Relaxed structures: Fm-3m CoSi2(111) on Pm-3m MgAg(110)

5 cells of CoSi2(111) on 4 of MgAg(110), with [1-21] along [001]; the film is strained by +1.1% and −0.9% in the plane and +0.1% along its normal. The learned potential PET-MAD placed the film on the substrate, for up to three pairs of terminations. DFT then relaxed up to 6 Å on each side of the interface, with the rest of the substrate held and the rest of the film rigid, and the same atoms of each slab alone.

The interface (20 Ag, 20 Co, 20 Mg and 40 Si atoms), relaxed in r2SCAN+rVV10:
100
Lattice="-6.5716 0 0 -3.2858 -9.2937 0 0 0 35.84" pbc="T T F"
Mg -6.571 -9.292 7.016
Mg -3.285 -9.292 7.016
Mg -6.571 -4.646 7.016
Mg -3.285 -4.646 7.016
Ag -8.213 -6.969 7.232
Ag -4.927 -6.969 7.232
Ag -4.927 -2.322 7.232
Ag -1.642 -2.322 7.232
Mg -6.571 -6.972 9.447
Mg -3.285 -6.972 9.447
Ag -4.929 -4.649 9.373
Ag -1.643 -4.649 9.373
Mg -6.571 -2.326 9.447
Mg -3.285 -2.326 9.447
Ag -4.929 -0.002 9.373
Ag -1.643 -0.002 9.373
Ag -8.214 -6.97 11.712
Ag -4.929 -6.97 11.712
Mg -6.572 -4.647 11.712
Mg -3.286 -4.647 11.712
Ag -4.929 -2.323 11.712
Ag -1.643 -2.323 11.712
Mg -3.286 0 11.712
Mg 0 0 11.712
Mg -6.639 -2.312 13.921
Mg -6.557 -6.992 13.98
Mg -3.256 -6.926 13.99
Mg -3.215 -2.314 14.015
Ag -4.968 -4.625 14.102
Ag -4.968 -0.014 14.095
Ag -4.893 -9.246 14.183
Ag -8.174 -4.655 14.192
Ag -5.017 -2.296 16.039
Ag -4.867 -7.037 16.22
Ag -8.125 -6.863 16.24
Mg -3.384 -4.566 16.446
Ag -1.467 -2.313 16.376
Mg -3.379 -0.053 16.444
Mg -9.786 -9.231 16.536
Mg -6.483 -4.658 16.559
Si -8.215 -7.928 18.506
Si -4.925 -6.028 18.508
Si -1.707 -4.16 18.527
Si -4.909 -2.337 18.515
Si -1.703 -0.505 18.522
Co -3.845 -7.935 18.995
Co -7.13 -6.025 18.987
Co -7.111 -2.335 19.035
Co -3.84 -4.196 19.131
Co -3.841 -0.471 19.12
Si -6.022 -7.888 19.854
Si -2.733 -6.075 19.855
Si -6.024 -4.188 19.871
Si -2.736 -2.332 19.898
Si -6.023 -0.482 19.869
Si -3.849 -7.912 21.355
Si -7.134 -6.044 21.354
Si -3.847 -4.191 21.42
Si -7.133 -2.33 21.376
Si -3.846 -0.469 21.415
Co -6.023 -7.894 22.119
Co -2.736 -6.061 22.118
Co -6.038 -4.193 22.131
Co -2.734 -2.33 22.149
Co -6.037 -0.467 22.129
Si -8.199 -7.906 22.903
Si -4.914 -6.046 22.902
Si -1.636 -4.198 22.902
Si -4.923 -2.329 22.904
Si -1.636 -0.46 22.902
Si -6.014 -7.893 24.431
Si -2.728 -6.035 24.431
Si -6.014 -4.176 24.431
Si -2.728 -2.317 24.431
Si -6.014 -0.458 24.431
Co -8.188 -7.894 25.199
Co -4.902 -6.035 25.199
Co -1.616 -4.177 25.199
Co -4.902 -2.318 25.199
Co -1.616 -0.459 25.199
Si -3.79 -7.894 25.971
Si -7.076 -6.035 25.971
Si -3.79 -4.176 25.971
Si -7.076 -2.317 25.971
Si -3.791 -0.459 25.971
Si -8.193 -7.898 27.496
Si -4.907 -6.039 27.496
Si -1.621 -4.18 27.496
Si -4.907 -2.321 27.496
Si -1.621 -0.463 27.496
Co -3.801 -7.9 28.271
Co -7.087 -6.041 28.271
Co -3.801 -4.182 28.271
Co -7.087 -2.324 28.271
Co -3.801 -0.465 28.271
Si -5.979 -7.896 28.889
Si -2.693 -6.037 28.889
Si -5.979 -4.179 28.889
Si -2.693 -2.32 28.889
Si -5.979 -0.461 28.889

The strained slab of Fm-3m CoSi2(111) alone (20 Co and 40 Si atoms), relaxed in r2SCAN+rVV10:
60
Lattice="-6.5716 0 0 -3.2858 -9.2937 0 0 0 24" pbc="T T F"
Si -8.248 -7.911 6.771
Si -4.962 -6.052 6.771
Si -1.676 -4.193 6.771
Si -4.962 -2.334 6.771
Si -1.676 -0.475 6.771
Co -3.85 -7.912 7.422
Co -7.136 -6.054 7.422
Co -3.85 -4.195 7.422
Co -7.136 -2.336 7.422
Co -3.85 -0.478 7.422
Si -6.03 -7.914 8.177
Si -2.744 -6.055 8.178
Si -6.03 -4.196 8.177
Si -2.744 -2.338 8.177
Si -6.03 -0.479 8.177
Si -3.852 -7.909 9.706
Si -7.138 -6.05 9.706
Si -3.852 -4.191 9.706
Si -7.138 -2.333 9.706
Si -3.852 -0.474 9.706
Co -6.034 -7.91 10.476
Co -2.748 -6.051 10.476
Co -6.035 -4.192 10.476
Co -2.749 -2.334 10.476
Co -6.034 -0.475 10.476
Si -8.212 -7.91 11.222
Si -4.926 -6.051 11.222
Si -1.64 -4.193 11.222
Si -4.926 -2.334 11.222
Si -1.64 -0.475 11.222
Si -6.028 -7.909 12.765
Si -2.742 -6.05 12.765
Si -6.028 -4.191 12.765
Si -2.742 -2.333 12.765
Si -6.028 -0.474 12.765
Co -8.202 -7.91 13.533
Co -4.916 -6.051 13.533
Co -1.63 -4.192 13.533
Co -4.916 -2.333 13.533
Co -1.63 -0.475 13.533
Si -3.805 -7.909 14.305
Si -7.09 -6.05 14.305
Si -3.805 -4.192 14.305
Si -7.09 -2.333 14.305
Si -3.805 -0.474 14.305
Si -8.207 -7.913 15.83
Si -4.921 -6.054 15.83
Si -1.635 -4.196 15.83
Si -4.921 -2.337 15.83
Si -1.635 -0.478 15.83
Co -3.815 -7.915 16.604
Co -7.101 -6.056 16.604
Co -3.815 -4.198 16.604
Co -7.101 -2.339 16.604
Co -3.815 -0.48 16.604
Si -5.993 -7.912 17.222
Si -2.708 -6.053 17.222
Si -5.993 -4.194 17.222
Si -2.708 -2.335 17.222
Si -5.993 -0.477 17.222
